Relaxed structures: I-42d AgGaSe2(103) on 4H SiC(10-10)

1 cell of AgGaSe2(103) on 2 of SiC(10-10), with [010] along [1-210]; the film is strained by +2.8% and −4.3% in the plane and +0.3% along its normal. The learned potential PET-MAD placed the film on the substrate, for up to three pairs of terminations. DFT then relaxed up to 6 Å on each side of the interface, with the rest of the substrate held and the rest of the film rigid, and the same atoms of each slab alone.

The interface (16 Ag, 56 C, 16 Ga, 32 Se and 56 Si atoms), relaxed in r2SCAN+rVV10:
176
Lattice="-6.1479 0 0 -3.074 -10.0628 0 0 0 56" pbc="T T F"
C -7.686 -9.369 6.564
C -4.612 -9.369 6.564
Si -7.686 -7.664 6.625
Si -4.612 -7.664 6.625
C -6.15 -6.804 7.183
C -3.076 -6.804 7.183
Si -6.15 -0.078 7.173
Si -3.076 -0.078 7.173
C -6.15 -1.869 7.41
C -3.076 -1.869 7.41
Si -6.15 -4.997 7.479
Si -3.076 -4.997 7.479
Si -4.613 -2.442 8.145
Si -1.539 -2.442 8.145
C -4.612 -4.374 8.217
C -1.538 -4.374 8.217
C -6.149 -9.436 9.091
C -3.075 -9.436 9.091
Si -6.148 -7.596 9.125
Si -3.074 -7.596 9.125
C -7.686 -6.894 9.949
C -4.612 -6.894 9.949
Si -7.686 -10.061 9.961
Si -4.612 -10.061 9.961
Si -4.611 -5.016 10.021
Si -1.537 -5.016 10.021
C -4.612 -1.884 9.998
C -1.538 -1.884 9.998
C -6.149 -4.399 10.866
C -3.075 -4.399 10.866
Si -6.148 -2.484 10.86
Si -3.074 -2.484 10.86
C -7.685 -9.438 11.755
C -4.611 -9.438 11.755
Si -7.685 -7.546 11.755
Si -4.611 -7.546 11.755
Si -6.148 -10.062 12.643
Si -3.074 -10.062 12.643
C -6.148 -6.916 12.643
C -3.074 -6.916 12.643
Si -6.148 -5.03 12.643
Si -3.074 -5.03 12.643
C -6.148 -1.884 12.643
C -3.074 -1.884 12.643
C -4.611 -4.407 13.53
C -1.537 -4.407 13.53
Si -4.611 -2.515 13.53
Si -1.537 -2.515 13.53
C -6.148 -9.438 14.417
C -3.074 -9.438 14.417
Si -6.148 -7.546 14.417
Si -3.074 -7.546 14.417
Si -7.685 -10.062 15.305
Si -4.611 -10.062 15.305
C -7.685 -6.916 15.305
C -4.611 -6.916 15.305
Si -4.611 -5.03 15.305
Si -1.537 -5.03 15.305
C -4.611 -1.884 15.305
C -1.537 -1.884 15.305
C -6.148 -4.407 16.192
C -3.074 -4.407 16.192
Si -6.148 -2.515 16.192
Si -3.074 -2.515 16.192
C -7.685 -9.438 17.079
C -4.611 -9.438 17.079
Si -7.685 -7.546 17.079
Si -4.611 -7.546 17.079
Si -6.148 -10.062 17.967
Si -3.074 -10.062 17.967
C -6.148 -6.916 17.967
C -3.074 -6.916 17.967
Si -6.148 -5.03 17.967
Si -3.074 -5.03 17.967
C -6.148 -1.884 17.967
C -3.074 -1.884 17.967
C -4.611 -4.407 18.854
C -1.537 -4.407 18.854
Si -4.611 -2.515 18.854
Si -1.537 -2.515 18.854
C -6.148 -9.442 19.737
C -3.077 -9.436 19.731
Si -6.146 -7.542 19.734
Si -3.078 -7.54 19.73
C -7.686 -6.901 20.589
C -4.612 -6.912 20.616
Si -4.61 -5.023 20.639
Si -1.544 -5.013 20.645
C -4.61 -1.889 20.649
Si -4.62 -0.006 20.605
Si -1.531 -0.004 20.619
C -1.521 -1.889 20.658
C -6.142 -4.43 21.541
C -3.088 -4.401 21.545
Si -3.066 -2.512 21.537
Si -6.133 -2.53 21.57
C -7.706 -9.429 22.349
Si -7.715 -7.531 22.336
C -4.6 -9.432 22.384
Si -4.574 -7.539 22.388
Si -6.164 -9.984 23.2
C -6.162 -6.979 23.238
Si -3.07 -10.002 23.339
C -3.055 -6.933 23.263
Si -6.171 -5.066 23.363
Si -3.072 -5.075 23.364
C -6.101 -1.831 23.429
C -3.059 -1.798 23.361
C -1.544 -4.354 24.056
Si -1.524 -2.597 24.103
C -4.638 -4.439 24.166
Si -4.548 -2.57 24.219
Se -6.294 -8.143 24.9
Ga -2.802 -8.138 24.909
Ga -4.623 -4.725 26.147
Se -3.982 -2.38 26.468
Ag -1.423 -2.367 26.638
Se -3.521 -6.747 26.857
Se -6.188 -0.242 27.117
Ag -5.037 -8.947 27.847
Se -6.427 -4.453 27.85
Ga -8.009 -6.115 28.53
Se -6.961 -8.143 29.131
Ga -5.145 -0.177 29.277
Se -3.351 -1.737 29.669
Ag -5.093 -3.685 30.017
Se -3.28 -5.627 30.429
Ag -5.104 -7.546 30.841
Se -3.496 -9.627 31.111
Ga -1.961 -1.345 31.616
Se -6.743 -3.272 32.016
Ga -1.966 -5.195 32.426
Se -6.567 -6.969 32.928
Ag -8.168 -9.052 33.195
Se -3.257 -0.828 33.583
Ag -5.104 -2.659 33.968
Se -3.496 -4.74 34.238
Ga -5.035 -6.521 34.743
Se -3.669 -8.448 35.144
Ga -1.966 -0.307 35.554
Se -6.567 -2.082 36.055
Ag -2.021 -4.165 36.322
Se -6.331 -6.004 36.71
Ag -8.178 -7.835 37.095
Se -6.57 -9.915 37.365
Ga -5.035 -1.634 37.87
Se -3.669 -3.561 38.271
Ga -5.04 -5.483 38.681
Se -3.493 -7.258 39.182
Ag -5.095 -9.34 39.449
Se -6.331 -1.117 39.837
Ag -2.03 -2.948 40.222
Se -6.57 -5.028 40.492
Ga -8.108 -6.809 40.997
Se -6.743 -8.736 41.398
Ga -5.04 -0.596 41.808
Se -3.493 -2.37 42.309
Ag -5.095 -4.453 42.576
Se -3.257 -6.292 42.964
Ag -5.104 -8.124 43.349
Se -0.422 -0.141 43.619
Ga -1.96 -1.922 44.124
Se -6.716 -3.836 44.552
Ga -2.007 -5.735 44.956
Se -6.553 -7.491 45.398
Ag -8.024 -9.641 45.641
Se -3.295 -1.564 46.118
Se -3.547 -5.295 46.776
Ag -5.431 -3.275 46.798
Ga -5.106 -7.098 47.316
Se -3.704 -9.114 47.486
Ga -1.515 -1.242 47.659
Ag -7.656 -5.041 48.388
Ag -7.923 -8.082 48.687
Se -6.624 -2.699 49.052
Se -5.99 -6.75 49.463

The strained slab of I-42d AgGaSe2(103) alone (16 Ag, 16 Ga and 32 Se atoms), relaxed in r2SCAN+rVV10:
64
Lattice="-6.1479 0 0 -3.074 -10.0628 0 0 0 38.4" pbc="T T F"
Se -6.575 -9.208 6.728
Se -3.699 -2.951 7.726
Ga -4.49 -0.696 7.997
Ag -5.288 -8.755 8.883
Se -3.509 -6.629 8.876
Ga -4.693 -4.618 9.055
Se -0.156 -0.429 9.541
Ag -2.18 -2.143 9.723
Se -6.736 -4.317 10.177
Ga -1.957 -6.3 10.679
Se -6.674 -8.156 11.092
Ga -8.108 -10.045 11.525
Se -3.489 -1.778 11.999
Ag -5.128 -3.906 12.204
Se -3.228 -5.689 12.656
Ag -5.092 -7.516 13.051
Se -3.484 -9.596 13.321
Ga -1.948 -1.314 13.826
Se -6.731 -3.241 14.226
Ga -1.953 -5.164 14.636
Se -6.554 -6.938 15.138
Ag -8.156 -9.021 15.405
Se -3.244 -0.797 15.793
Ag -5.092 -2.629 16.178
Se -3.484 -4.709 16.448
Ga -5.022 -6.49 16.953
Se -3.657 -8.417 17.354
Ga -1.953 -0.277 17.764
Se -6.555 -2.051 18.265
Ag -2.008 -4.134 18.532
Se -6.318 -5.973 18.92
Ag -8.166 -7.804 19.305
Se -6.558 -9.885 19.575
Ga -5.022 -1.603 20.08
Se -3.657 -3.53 20.481
Ga -5.027 -5.452 20.891
Se -3.481 -7.227 21.392
Ag -5.082 -9.31 21.659
Se -6.318 -1.086 22.047
Ag -2.018 -2.917 22.432
Se -6.558 -4.998 22.702
Ga -8.096 -6.779 23.207
Se -6.731 -8.706 23.608
Ga -5.027 -0.565 24.018
Se -3.481 -2.34 24.52
Ag -5.082 -4.423 24.786
Se -3.244 -6.262 25.174
Ag -5.092 -8.093 25.559
Se -0.41 -0.111 25.829
Ga -1.948 -1.891 26.334
Se -6.703 -3.805 26.762
Ga -1.995 -5.705 27.166
Se -6.54 -7.461 27.607
Ag -8.011 -9.611 27.851
Se -3.282 -1.534 28.328
Se -3.535 -5.265 28.986
Ag -5.419 -3.244 29.008
Ga -5.094 -7.068 29.526
Se -3.691 -9.084 29.696
Ga -1.503 -1.211 29.868
Ag -7.643 -5.01 30.598
Ag -7.911 -8.052 30.897
Se -6.612 -2.668 31.262
Se -5.978 -6.72 31.673

The interface (16 Ag, 56 C, 16 Ga, 32 Se and 56 Si atoms), relaxed in r2SCAN+rVV10:
176
Lattice="-6.1479 0 0 -3.074 -10.0628 0 0 0 57.6" pbc="T T F"
C -7.686 -9.369 7.054
C -4.612 -9.369 7.054
Si -7.686 -7.664 7.116
Si -4.612 -7.664 7.116
C -6.15 -6.804 7.673
C -3.076 -6.804 7.673
Si -6.15 -0.078 7.663
Si -3.076 -0.078 7.663
C -6.15 -1.869 7.9
C -3.076 -1.869 7.9
Si -6.15 -4.997 7.969
Si -3.076 -4.997 7.969
Si -4.613 -2.442 8.635
Si -1.539 -2.442 8.635
C -4.612 -4.374 8.707
C -1.538 -4.374 8.707
C -6.149 -9.436 9.581
C -3.075 -9.436 9.581
Si -6.148 -7.596 9.616
Si -3.074 -7.596 9.616
C -7.686 -6.894 10.439
C -4.612 -6.894 10.439
Si -7.686 -10.061 10.451
Si -4.612 -10.061 10.451
Si -4.611 -5.016 10.511
Si -1.537 -5.016 10.511
C -4.612 -1.884 10.488
C -1.538 -1.884 10.488
Si -6.148 -2.484 11.35
Si -3.074 -2.484 11.35
C -6.149 -4.399 11.356
C -3.075 -4.399 11.356
C -7.685 -9.438 12.245
C -4.611 -9.438 12.245
Si -7.685 -7.546 12.245
Si -4.611 -7.546 12.245
Si -6.148 -10.062 13.133
Si -3.074 -10.062 13.133
C -6.148 -6.916 13.133
C -3.074 -6.916 13.133
Si -6.148 -5.03 13.133
Si -3.074 -5.03 13.133
C -6.148 -1.884 13.133
C -3.074 -1.884 13.133
C -4.611 -4.407 14.02
C -1.537 -4.407 14.02
Si -4.611 -2.515 14.02
Si -1.537 -2.515 14.02
C -6.148 -9.438 14.908
C -3.074 -9.438 14.908
Si -6.148 -7.546 14.908
Si -3.074 -7.546 14.908
Si -7.685 -10.062 15.795
Si -4.611 -10.062 15.795
C -7.685 -6.916 15.795
C -4.611 -6.916 15.795
Si -4.611 -5.03 15.795
Si -1.537 -5.03 15.795
C -4.611 -1.884 15.795
C -1.537 -1.884 15.795
C -6.148 -4.407 16.682
C -3.074 -4.407 16.682
Si -6.148 -2.515 16.682
Si -3.074 -2.515 16.682
C -7.685 -9.438 17.57
C -4.611 -9.438 17.57
Si -7.685 -7.546 17.57
Si -4.611 -7.546 17.57
Si -6.148 -10.062 18.457
Si -3.074 -10.062 18.457
C -6.148 -6.916 18.457
C -3.074 -6.916 18.457
Si -6.148 -5.03 18.457
Si -3.074 -5.03 18.457
C -6.148 -1.884 18.457
C -3.074 -1.884 18.457
C -4.611 -4.407 19.344
C -1.537 -4.407 19.344
Si -4.611 -2.515 19.344
Si -1.537 -2.515 19.344
C -6.141 -9.447 20.238
C -3.068 -9.438 20.228
Si -6.142 -7.546 20.224
Si -3.071 -7.543 20.231
C -7.67 -6.916 21.099
C -4.617 -6.923 21.103
Si -4.606 -5.04 21.129
Si -1.542 -5.033 21.14
C -4.606 -1.886 21.129
C -1.513 -1.891 21.131
Si -4.615 0.001 21.114
Si -1.517 -0.002 21.12
C -6.138 -4.456 22.04
C -3.088 -4.392 22.036
Si -6.126 -2.558 22.014
Si -3.06 -2.518 21.985
C -7.695 -9.43 22.879
C -4.572 -9.434 22.895
Si -7.724 -7.534 22.874
Si -4.559 -7.539 22.891
Si -6.134 -9.993 23.68
C -3.067 -6.885 23.678
C -6.135 -6.98 23.782
C -6.092 -1.873 23.815
C -3.04 -1.804 23.816
Si -9.199 -10.013 23.896
Si -6.165 -5.069 23.886
Si -3.075 -5.077 23.861
Si -1.502 -2.632 24.45
C -1.546 -4.365 24.601
Si -4.548 -2.551 24.634
C -4.634 -4.408 24.699
Se -6.351 -8.215 25.44
Ag -3.038 -7.921 25.583
Ag -6.081 -0.359 26.378
Ga -4.695 -4.512 26.702
Se -4.11 -2.099 26.873
Se -3.616 -6.45 27.642
Ga -5.186 -8.23 27.833
Se -1.075 -0.204 28.647
Se -6.357 -4.209 28.71
Ag -2.242 -2.686 28.833
Se -6.927 -8.003 29.551
Ag -2.06 -5.671 29.631
Ga -8.404 -9.833 30.094
Se -4.006 -1.738 30.542
Ga -5.382 -3.683 30.867
Se -3.817 -5.461 31.431
Ag -5.419 -7.544 31.697
Se -3.581 -9.383 32.085
Ag -2.354 -1.152 32.471
Se -6.894 -3.232 32.741
Ga -2.284 -5.013 33.246
Se -7.067 -6.94 33.646
Ga -8.438 -8.863 34.056
Se -3.817 -0.574 34.558
Ag -5.419 -2.657 34.824
Se -3.581 -4.496 35.212
Ag -5.428 -6.327 35.598
Se -3.82 -8.408 35.868
Ga -2.284 -0.126 36.373
Se -0.919 -2.053 36.773
Ga -2.289 -3.976 37.183
Se -6.891 -5.75 37.685
Ag -8.492 -7.833 37.951
Se -6.655 -9.672 38.34
Ag -5.428 -1.44 38.725
Se -3.82 -3.521 38.995
Ga -5.359 -5.302 39.5
Se -3.993 -7.229 39.9
Ga -5.364 -9.151 40.31
Se -0.743 -0.863 40.812
Ag -2.345 -2.946 41.078
Se -6.655 -4.785 41.467
Ag -2.355 -6.616 41.852
Se -6.894 -8.697 42.122
Ga -5.359 -0.414 42.627
Se -3.993 -2.342 43.027
Ga -5.364 -4.264 43.437
Se -3.817 -6.039 43.939
Ag -5.419 -8.121 44.206
Se -3.581 -9.96 44.594
Ag -2.363 -1.718 45.02
Se -6.888 -3.821 45.283
Ga -2.297 -5.615 45.746
Se -7.017 -7.508 46.159
Ga -8.445 -9.367 46.582
Se -3.977 -1.274 47.049
Ag -5.555 -3.403 47.547
Se -3.579 -5.169 47.721
Ga -1.957 -0.971 48.231
Se -3.832 -9.033 48.392
Ag -5.621 -6.894 48.359
Ga -1.772 -4.911 49.275
Se -0.973 -2.66 49.554
Se -6.95 -6.482 50.528

The strained slab of I-42d AgGaSe2(103) alone (16 Ag, 16 Ga and 32 Se atoms), relaxed in r2SCAN+rVV10:
64
Lattice="-6.1479 0 0 -3.074 -10.0628 0 0 0 38.4" pbc="T T F"
Se -6.22 -9.04 6.732
Se -3.766 -3.041 7.146
Ag -8.162 -7.723 7.5
Ag -4.794 -0.702 7.806
Ga -4.818 -4.486 8.534
Se -3.938 -6.684 8.689
Ga -5.338 -8.696 8.874
Ag -2.595 -2.43 9.379
Se -0.693 -0.436 9.409
Se -6.588 -4.16 10.077
Ag -2.112 -6.14 10.53
Se -6.789 -8.296 10.79
Ga -8.381 -10.059 11.235
Se -3.869 -1.897 11.639
Ga -5.26 -3.803 12.085
Se -3.721 -5.602 12.574
Ag -5.323 -7.685 12.84
Se -3.485 -9.524 13.229
Ag -2.259 -1.293 13.614
Se -6.798 -3.373 13.884
Ga -2.189 -5.154 14.389
Se -6.971 -7.081 14.789
Ga -8.342 -9.004 15.199
Se -3.721 -0.715 15.701
Ag -5.323 -2.798 15.967
Se -3.485 -4.637 16.356
Ag -5.333 -6.468 16.741
Se -3.724 -8.549 17.011
Ga -2.189 -0.267 17.516
Se -0.823 -2.194 17.916
Ga -2.194 -4.116 18.326
Se -6.795 -5.891 18.828
Ag -8.397 -7.974 19.095
Se -6.559 -9.813 19.483
Ag -5.333 -1.581 19.868
Se -3.724 -3.662 20.138
Ga -5.263 -5.442 20.643
Se -3.897 -7.37 21.043
Ga -5.268 -9.292 21.454
Se -0.647 -1.004 21.955
Ag -2.249 -3.087 22.222
Se -6.559 -4.926 22.61
Ag -2.259 -6.757 22.995
Se -6.798 -8.837 23.265
Ga -5.263 -0.555 23.77
Se -3.897 -2.483 24.171
Ga -5.268 -4.405 24.581
Se -3.721 -6.179 25.082
Ag -5.323 -8.262 25.349
Se -0.411 -0.038 25.737
Ag -2.268 -1.859 26.163
Se -6.792 -3.962 26.427
Ga -2.201 -5.756 26.889
Se -6.922 -7.649 27.302
Ga -8.35 -9.508 27.725
Se -3.882 -1.415 28.192
Ag -5.459 -3.544 28.691
Se -3.483 -5.31 28.864
Ga -1.861 -1.111 29.375
Se -3.736 -9.174 29.535
Ag -5.525 -7.035 29.502
Ga -1.676 -5.052 30.418
Se -0.877 -2.801 30.697
Se -6.854 -6.623 31.671
